Relaxed structures from a DFT study of SiH2I2 adsorbed on Si-terminated C49-TiSi2(021) (axes a < c < b)

They can include metastable forms and reference structures, such as a clean host or a free molecule. Learned potentials proposed many of the starting structures, and made any amorphous part.

A slab (H2I2Si61Ti30), relaxed in rev-vdW-DF2 with the first 50 atoms held:
95
Lattice="11.7086 0 0 -1.6479 11.592 0 0 0 27.5" pbc="T T F"
Si 1.822 2.099 6
Si 10.859 4.418 6
Si 8.188 6.736 6
Si 5.517 9.055 6
Si 2.845 11.373 6
Si 8.806 2.053 6.371
Si 6.135 4.371 6.371
Si 3.464 6.689 6.371
Si 0.793 9.008 6.371
Si 9.83 11.326 6.371
Ti 7.108 0.096 7.026
Ti 4.437 2.414 7.026
Ti 1.766 4.732 7.026
Ti -0.906 7.051 7.026
Ti 8.132 9.369 7.026
Ti 11.299 2.226 7.299
Ti 8.627 4.544 7.299
Ti 5.956 6.863 7.299
Ti 3.285 9.181 7.299
Ti 0.614 11.499 7.299
Si 9.6 0.269 7.954
Si 6.929 2.587 7.954
Si 4.258 4.906 7.954
Si 1.586 7.224 7.954
Si -1.085 9.543 7.954
Si 4.876 0.222 8.325
Si 2.205 2.541 8.325
Si -0.466 4.859 8.325
Si 8.571 7.177 8.325
Si 5.9 9.496 8.325
Si 0.732 0.844 9.162
Si 9.77 3.162 9.162
Si 7.098 5.481 9.162
Si 4.427 7.799 9.162
Si 1.756 10.117 9.162
Si 7.717 0.797 9.533
Si 5.045 3.115 9.533
Si 2.374 5.434 9.533
Si -0.297 7.752 9.533
Si 8.74 10.07 9.533
Ti 3.347 1.158 10.188
Ti 0.676 3.477 10.188
Ti 9.713 5.795 10.188
Ti 7.042 8.114 10.188
Ti 4.371 10.432 10.188
Ti 10.209 0.97 10.46
Ti 7.538 3.289 10.46
Ti 4.866 5.607 10.46
Ti 2.195 7.926 10.46
Ti -0.476 10.244 10.46
Si 5.849 1.332 11.134
Si 3.165 3.665 11.123
Si 0.5 5.972 11.137
Si 9.549 8.286 11.123
Si 6.861 10.615 11.134
Si 1.153 1.323 11.516
Si 10.185 3.641 11.516
Si 7.514 5.965 11.516
Si 4.83 8.288 11.532
Si 2.183 10.585 11.532
Si 8.715 1.947 12.323
Si 6.046 4.272 12.327
Si 3.366 6.588 12.322
Si 0.706 8.897 12.322
Si 9.745 11.223 12.327
Si 3.92 1.845 12.768
Si 1.248 4.137 12.813
Si 10.286 6.455 12.813
Si 7.641 8.777 12.768
Si 4.944 11.093 12.853
Ti 11.25 2.166 13.336
Ti 8.575 4.487 13.336
Ti 5.904 6.815 13.343
Ti 0.574 11.441 13.343
Ti 3.235 9.123 13.444
Ti 6.461 2.058 13.605
Ti 3.788 4.357 13.6
Ti 1.11 6.675 13.613
Ti 10.147 9 13.6
Ti 7.494 11.323 13.605
Si 4.744 0.22 14.349
Si 5.916 9.365 14.349
Si 2.131 2.434 14.359
Si -0.559 4.753 14.363
Si 8.476 7.089 14.359
Si 8.885 2.143 14.638
Si 6.21 4.468 14.645
Si 3.54 6.72 14.643
Si 0.813 9.087 14.643
Si 9.915 11.414 14.645
H 3.304 9.204 15.562
Si 3.771 9.741 16.905
H 4.743 10.861 16.871
I 4.745 7.754 17.98
I 1.667 10.429 17.98

A slab (H2I2Si61Ti30), relaxed in rev-vdW-DF2 with the first 50 atoms held:
95
Lattice="11.7086 0 0 -1.6479 11.592 0 0 0 27.5" pbc="T T F"
Si 1.822 2.099 6
Si 10.859 4.418 6
Si 8.188 6.736 6
Si 5.517 9.055 6
Si 2.845 11.373 6
Si 8.806 2.053 6.371
Si 6.135 4.371 6.371
Si 3.464 6.689 6.371
Si 0.793 9.008 6.371
Si 9.83 11.326 6.371
Ti 7.108 0.096 7.026
Ti 4.437 2.414 7.026
Ti 1.766 4.732 7.026
Ti -0.906 7.051 7.026
Ti 8.132 9.369 7.026
Ti 11.299 2.226 7.299
Ti 8.627 4.544 7.299
Ti 5.956 6.863 7.299
Ti 3.285 9.181 7.299
Ti 0.614 11.499 7.299
Si 9.6 0.269 7.954
Si 6.929 2.587 7.954
Si 4.258 4.906 7.954
Si 1.586 7.224 7.954
Si -1.085 9.543 7.954
Si 4.876 0.222 8.325
Si 2.205 2.541 8.325
Si -0.466 4.859 8.325
Si 8.571 7.177 8.325
Si 5.9 9.496 8.325
Si 0.732 0.844 9.162
Si 9.77 3.162 9.162
Si 7.098 5.481 9.162
Si 4.427 7.799 9.162
Si 1.756 10.117 9.162
Si 7.717 0.797 9.533
Si 5.045 3.115 9.533
Si 2.374 5.434 9.533
Si -0.297 7.752 9.533
Si 8.74 10.07 9.533
Ti 3.347 1.158 10.188
Ti 0.676 3.477 10.188
Ti 9.713 5.795 10.188
Ti 7.042 8.114 10.188
Ti 4.371 10.432 10.188
Ti 10.209 0.97 10.46
Ti 7.538 3.289 10.46
Ti 4.866 5.607 10.46
Ti 2.195 7.926 10.46
Ti -0.476 10.244 10.46
Si 5.844 1.338 11.136
Si 3.174 3.654 11.135
Si 0.502 5.974 11.134
Si 9.538 8.292 11.135
Si 6.866 10.612 11.135
Si 1.148 1.324 11.516
Si 10.187 3.642 11.516
Si 7.515 5.96 11.516
Si 4.843 8.279 11.516
Si 2.172 10.598 11.517
Si 8.716 1.948 12.325
Si 6.043 4.266 12.323
Si 3.373 6.585 12.327
Si 0.702 8.903 12.327
Si 9.739 11.222 12.327
Si 3.925 1.824 12.815
Si 1.256 4.143 12.809
Si 10.296 6.459 12.812
Si 7.617 8.784 12.813
Si 4.948 11.098 12.813
Ti 11.25 2.172 13.34
Ti 8.581 4.49 13.337
Ti 5.91 6.805 13.336
Ti 3.238 9.126 13.339
Ti 0.565 11.445 13.339
Ti 6.462 2.05 13.615
Ti 3.789 4.367 13.616
Ti 1.12 6.685 13.613
Ti 10.155 9.002 13.609
Ti 7.484 11.321 13.615
Si 8.481 7.079 14.344
Si 4.795 0.128 14.368
Si 2.12 2.446 14.366
Si -0.539 4.758 14.365
Si 5.814 9.403 14.368
Si 8.886 2.142 14.643
Si 6.211 4.463 14.642
Si 3.545 6.782 14.644
Si 0.872 9.101 14.644
Si 9.908 11.415 14.644
H 10.629 6.982 16.904
I 8.532 4.662 17.771
Si 9.665 6.839 18.028
I 8.065 8.697 17.952
H 10.324 6.842 19.36

A slab (H2I2Si61Ti30), relaxed in rev-vdW-DF2 with the first 50 atoms held:
95
Lattice="11.7086 0 0 -1.6479 11.592 0 0 0 27.5" pbc="T T F"
Si 1.822 2.099 6
Si 10.859 4.418 6
Si 8.188 6.736 6
Si 5.517 9.055 6
Si 2.845 11.373 6
Si 8.806 2.053 6.371
Si 6.135 4.371 6.371
Si 3.464 6.689 6.371
Si 0.793 9.008 6.371
Si 9.83 11.326 6.371
Ti 7.108 0.096 7.026
Ti 4.437 2.414 7.026
Ti 1.766 4.732 7.026
Ti -0.906 7.051 7.026
Ti 8.132 9.369 7.026
Ti 11.299 2.226 7.299
Ti 8.627 4.544 7.299
Ti 5.956 6.863 7.299
Ti 3.285 9.181 7.299
Ti 0.614 11.499 7.299
Si 9.6 0.269 7.954
Si 6.929 2.587 7.954
Si 4.258 4.906 7.954
Si 1.586 7.224 7.954
Si -1.085 9.543 7.954
Si 4.876 0.222 8.325
Si 2.205 2.541 8.325
Si -0.466 4.859 8.325
Si 8.571 7.177 8.325
Si 5.9 9.496 8.325
Si 0.732 0.844 9.162
Si 9.77 3.162 9.162
Si 7.098 5.481 9.162
Si 4.427 7.799 9.162
Si 1.756 10.117 9.162
Si 7.717 0.797 9.533
Si 5.045 3.115 9.533
Si 2.374 5.434 9.533
Si -0.297 7.752 9.533
Si 8.74 10.07 9.533
Ti 3.347 1.158 10.188
Ti 0.676 3.477 10.188
Ti 9.713 5.795 10.188
Ti 7.042 8.114 10.188
Ti 4.371 10.432 10.188
Ti 10.209 0.97 10.46
Ti 7.538 3.289 10.46
Ti 4.866 5.607 10.46
Ti 2.195 7.926 10.46
Ti -0.476 10.244 10.46
Si 5.845 1.337 11.134
Si 3.172 3.655 11.135
Si 0.5 5.976 11.135
Si 9.539 8.293 11.136
Si 6.869 10.61 11.135
Si 1.149 1.324 11.516
Si 10.186 3.642 11.516
Si 7.515 5.961 11.516
Si 4.843 8.279 11.516
Si 2.173 10.598 11.516
Si 8.716 1.948 12.328
Si 6.045 4.266 12.327
Si 3.373 6.585 12.327
Si 0.702 8.903 12.325
Si 9.737 11.221 12.323
Si 3.93 1.822 12.812
Si 1.251 4.147 12.813
Si 10.291 6.462 12.812
Si 7.619 8.78 12.815
Si 4.95 11.099 12.809
Ti 11.252 2.169 13.336
Ti 8.58 4.489 13.339
Ti 5.907 6.808 13.339
Ti 3.236 9.127 13.34
Ti 0.567 11.445 13.337
Ti 6.462 2.048 13.613
Ti 3.789 4.365 13.609
Ti 1.118 6.684 13.615
Ti 10.157 9.006 13.615
Ti 7.483 11.323 13.616
Si 2.116 2.443 14.344
Si 4.803 0.121 14.366
Si -0.553 4.767 14.368
Si 8.489 7.083 14.368
Si 5.815 9.402 14.366
Si 8.888 2.145 14.644
Si 6.215 4.464 14.644
Si 3.542 6.778 14.644
Si 0.872 9.097 14.643
Si 9.906 11.418 14.642
H 4.238 2.353 16.914
I 2.157 0.016 17.771
I 1.655 4.046 17.947
Si 3.27 2.202 18.033
H 3.922 2.211 19.369

A slab (H2I2Si61Ti30), relaxed in rev-vdW-DF2 with the first 50 atoms held:
95
Lattice="11.7086 0 0 -1.6479 11.592 0 0 0 27.5" pbc="T T F"
Si 1.822 2.099 6
Si 10.859 4.418 6
Si 8.188 6.736 6
Si 5.517 9.055 6
Si 2.845 11.373 6
Si 8.806 2.053 6.371
Si 6.135 4.371 6.371
Si 3.464 6.689 6.371
Si 0.793 9.008 6.371
Si 9.83 11.326 6.371
Ti 7.108 0.096 7.026
Ti 4.437 2.414 7.026
Ti 1.766 4.732 7.026
Ti -0.906 7.051 7.026
Ti 8.132 9.369 7.026
Ti 11.299 2.226 7.299
Ti 8.627 4.544 7.299
Ti 5.956 6.863 7.299
Ti 3.285 9.181 7.299
Ti 0.614 11.499 7.299
Si 9.6 0.269 7.954
Si 6.929 2.587 7.954
Si 4.258 4.906 7.954
Si 1.586 7.224 7.954
Si -1.085 9.543 7.954
Si 4.876 0.222 8.325
Si 2.205 2.541 8.325
Si -0.466 4.859 8.325
Si 8.571 7.177 8.325
Si 5.9 9.496 8.325
Si 0.732 0.844 9.162
Si 9.77 3.162 9.162
Si 7.098 5.481 9.162
Si 4.427 7.799 9.162
Si 1.756 10.117 9.162
Si 7.717 0.797 9.533
Si 5.045 3.115 9.533
Si 2.374 5.434 9.533
Si -0.297 7.752 9.533
Si 8.74 10.07 9.533
Ti 3.347 1.158 10.188
Ti 0.676 3.477 10.188
Ti 9.713 5.795 10.188
Ti 7.042 8.114 10.188
Ti 4.371 10.432 10.188
Ti 10.209 0.97 10.46
Ti 7.538 3.289 10.46
Ti 4.866 5.607 10.46
Ti 2.195 7.926 10.46
Ti -0.476 10.244 10.46
Si 5.842 1.335 11.137
Si 3.183 3.649 11.123
Si 0.495 5.978 11.134
Si 9.544 8.287 11.134
Si 6.86 10.62 11.123
Si 1.148 1.328 11.516
Si 10.173 3.651 11.532
Si 7.526 5.949 11.532
Si 4.848 8.278 11.516
Si 2.172 10.597 11.516
Si 8.709 1.951 12.322
Si 6.049 4.26 12.322
Si 3.379 6.587 12.327
Si 0.701 8.903 12.323
Si 9.74 11.227 12.327
Si 3.92 1.818 12.813
Si 1.275 4.141 12.768
Si 7.615 8.8 12.768
Si 4.943 11.092 12.813
Si 10.287 6.457 12.852
Ti 11.246 2.178 13.343
Ti 5.916 6.804 13.343
Ti 3.236 9.121 13.336
Ti 0.561 11.443 13.336
Ti 8.577 4.487 13.446
Ti 6.452 2.038 13.613
Ti 3.781 4.363 13.6
Ti 1.128 6.686 13.605
Ti 10.155 9.013 13.606
Ti 7.483 11.312 13.6
Si -0.45 4.728 14.349
Si 8.439 7.175 14.349
Si 4.784 0.116 14.363
Si 2.11 2.453 14.358
Si 5.826 9.389 14.358
Si 8.882 2.083 14.643
Si 6.155 4.45 14.643
Si 3.549 6.777 14.645
Si 0.871 9.098 14.638
Si 9.905 11.423 14.645
H 8.641 4.563 15.559
Si 9.115 5.105 16.898
H 10.089 6.223 16.862
I 10.086 3.118 17.975
I 7.015 5.799 17.977
